Relaxed structures: Pmc21 AlInN2(100) [wurtzite (11-20)] on R-3m B6P(01-12)

1 cell of AlInN2(100) on 1 of B6P(01-12), with [001] along [01-1-1]; the film is strained by +3.6% and −2.5% in the plane and −0.5% along its normal. The learned potential PET-MAD placed the film on the substrate, for up to three pairs of terminations. DFT then relaxed up to 6 Å on each side of the interface, with the rest of the substrate held and the rest of the film rigid, and the same atoms of each slab alone.

The strained slab of Pmc21 AlInN2(100) [wurtzite (11-20)] alone (12 Al, 12 In and 24 N atoms), relaxed in r2SCAN+rVV10:
48
Lattice="5.2341 0 0 0 5.9723 0 0 0 32" pbc="T T F"
N 4.261 3.026 7.025
N 1.644 4.648 7.025
Al 0.771 3.117 7.343
Al 3.388 4.557 7.342
In 3.51 1.843 8.602
In 0.893 5.832 8.602
N 1.34 1.977 8.724
N 3.958 5.698 8.723
N 4.192 3.031 10.306
N 1.575 4.644 10.306
Al 0.833 2.903 10.354
Al 3.45 4.771 10.354
In 3.483 1.876 11.956
N 1.312 1.963 11.957
N 3.926 5.713 11.955
In 0.865 5.8 11.956
Al 0.838 2.889 13.592
N 4.204 3.041 13.592
N 1.586 4.635 13.593
Al 3.454 4.786 13.592
In 3.483 1.876 15.228
N 1.312 1.963 15.229
N 3.926 5.713 15.228
In 0.865 5.8 15.229
Al 0.838 2.889 16.865
N 4.204 3.041 16.865
N 1.586 4.635 16.865
Al 3.454 4.786 16.865
In 3.483 1.876 18.501
N 1.312 1.963 18.502
N 3.926 5.713 18.5
In 0.865 5.8 18.501
Al 0.838 2.889 20.137
N 4.204 3.041 20.137
N 1.586 4.635 20.138
Al 3.454 4.786 20.138
In 3.499 1.88 21.768
N 1.32 1.974 21.762
N 3.936 5.703 21.761
In 0.881 5.796 21.768
Al 0.86 2.881 23.422
N 4.226 3.065 23.439
N 1.608 4.615 23.442
Al 3.476 4.798 23.423
In 3.435 1.79 24.932
In 0.82 5.89 24.935
N 1.37 1.934 24.962
N 3.987 5.747 24.96

The interface (12 Al, 60 B, 12 In, 24 N and 10 P atoms), relaxed in r2SCAN+rVV10:
118
Lattice="5.2341 0 0 0 5.9723 0 0 0 51.2" pbc="T T F"
B 3.919 2.99 6.784
B 0.073 2.178 6.897
B 0.073 3.8 6.901
P 2.77 0.001 7.146
B 3.846 1.516 7.655
B 3.847 4.459 7.659
B 1.209 2.989 7.985
B 2.893 2.987 8.153
B 0.225 1.544 8.471
B 0.223 4.431 8.475
P 1.273 0.001 8.794
B 3.979 2.048 9.361
B 3.976 3.923 9.364
B 0.233 2.986 9.487
B 2.067 0.001 10.52
B 3.546 0.944 10.622
B 3.545 5.028 10.622
P 1.085 2.984 11.204
B 2.08 1.395 11.556
B 2.08 4.577 11.556
B 4.621 0 11.84
B 1.106 0 12.04
B 3.647 1.395 12.324
B 3.647 4.577 12.324
P 4.639 2.986 12.677
B 2.176 0.937 13.261
B 2.176 5.035 13.261
B 3.671 0 13.373
B 0.229 2.986 14.398
B 1.724 2.049 14.509
B 1.724 3.924 14.509
P 4.496 0 15.094
B 0.253 1.591 15.447
B 0.253 4.381 15.447
B 2.794 2.986 15.731
B 4.513 2.986 15.931
B 1.82 1.591 16.215
B 1.82 4.381 16.215
P 2.812 0 16.568
B 0.349 2.049 17.152
B 0.349 3.924 17.152
B 1.845 2.986 17.264
B 3.636 0 18.289
B 5.131 0.937 18.401
B 5.131 5.035 18.401
P 2.669 2.986 18.985
B 3.66 1.395 19.338
B 3.66 4.577 19.338
B 0.967 0 19.622
B 2.686 0 19.822
B 5.227 1.395 20.106
B 5.227 4.577 20.106
P 0.982 2.983 20.46
B 3.743 0.923 21.042
B 3.761 5.031 21.019
B 0.007 0.009 21.178
B 1.828 2.977 22.17
B 3.326 3.917 22.232
B 3.301 2.024 22.294
P 0.832 0.024 22.941
B 1.869 4.413 23.148
B 1.824 1.614 23.309
B 4.394 3.008 23.425
B 0.878 3.042 23.68
B 3.446 4.41 23.903
B 3.403 1.627 24.021
P 4.297 5.96 24.562
B 2.015 3.992 24.801
B 3.526 3.077 24.945
B 1.978 2.289 25.069
In 1.685 5.621 26.275
N 4.46 5.932 26.256
N 1.627 1.809 26.492
In 4.733 2.218 26.502
Al 2.076 2.893 28.097
N 1.272 4.604 28.107
Al 4.666 4.861 28.083
N 3.897 3.18 28.204
N 1.579 2.005 29.727
In 4.649 1.952 29.746
In 2.014 5.84 29.677
N 4.19 5.8 29.681
Al 2.048 2.969 31.349
N 3.916 3.12 31.349
N 1.3 4.715 31.349
Al 4.666 4.866 31.349
N 1.574 2.043 32.986
In 4.637 1.956 32.985
N 4.194 5.793 32.985
In 2.021 5.879 32.985
Al 2.048 2.969 34.621
N 3.916 3.12 34.621
N 1.3 4.715 34.622
Al 4.666 4.866 34.622
N 1.574 2.043 36.259
In 4.637 1.956 36.258
N 4.194 5.793 36.257
In 2.021 5.879 36.258
Al 2.048 2.969 37.894
N 3.916 3.12 37.894
N 1.3 4.715 37.895
Al 4.666 4.866 37.894
N 1.574 2.043 39.531
In 4.637 1.956 39.53
N 4.194 5.793 39.53
In 2.021 5.879 39.531
Al 2.054 2.984 41.128
Al 4.672 4.853 41.128
N 3.93 3.109 41.179
N 1.314 4.729 41.181
N 1.538 2.054 42.76
N 4.157 5.784 42.759
In 4.608 1.923 42.883
In 1.991 5.914 42.883
Al 2.107 3.2 44.129
Al 4.725 4.639 44.128
N 3.85 3.111 44.447
N 1.233 4.728 44.45

The strained slab of Pmc21 AlInN2(100) [wurtzite (11-20)] alone (12 Al, 12 In and 24 N atoms), relaxed in r2SCAN+rVV10:
48
Lattice="5.2341 0 0 0 5.9723 0 0 0 32" pbc="T T F"
In 4.68 1.903 7.042
N 1.522 2.017 7.04
N 4.138 5.854 7.041
In 2.063 5.968 7.042
Al 2.027 2.973 8.573
N 3.894 3.166 8.555
N 1.277 4.706 8.555
Al 4.644 4.899 8.573
In 4.626 1.979 10.217
N 1.571 2.071 10.245
N 4.188 5.8 10.245
In 2.009 5.892 10.218
Al 2.053 2.986 11.861
N 3.921 3.138 11.861
N 1.305 4.733 11.861
Al 4.67 4.884 11.861
In 4.641 1.973 13.497
N 1.579 2.06 13.498
N 4.199 5.81 13.497
In 2.025 5.897 13.498
Al 2.053 2.986 15.134
N 3.921 3.138 15.134
N 1.305 4.733 15.134
Al 4.67 4.884 15.134
In 4.641 1.973 16.77
N 1.579 2.06 16.771
N 4.199 5.81 16.769
In 2.025 5.897 16.77
Al 2.053 2.986 18.406
N 3.921 3.138 18.406
N 1.305 4.733 18.407
Al 4.67 4.884 18.407
In 4.641 1.973 20.043
N 1.579 2.06 20.043
N 4.199 5.81 20.042
In 2.025 5.897 20.043
Al 2.059 3.001 21.64
Al 4.677 4.871 21.64
N 3.935 3.126 21.691
N 1.319 4.746 21.693
N 1.543 2.072 23.273
N 4.162 5.801 23.271
In 4.613 1.941 23.395
In 1.996 5.932 23.395
Al 2.112 3.217 24.641
Al 4.73 4.656 24.64
N 3.855 3.129 24.959
N 1.238 4.746 24.962
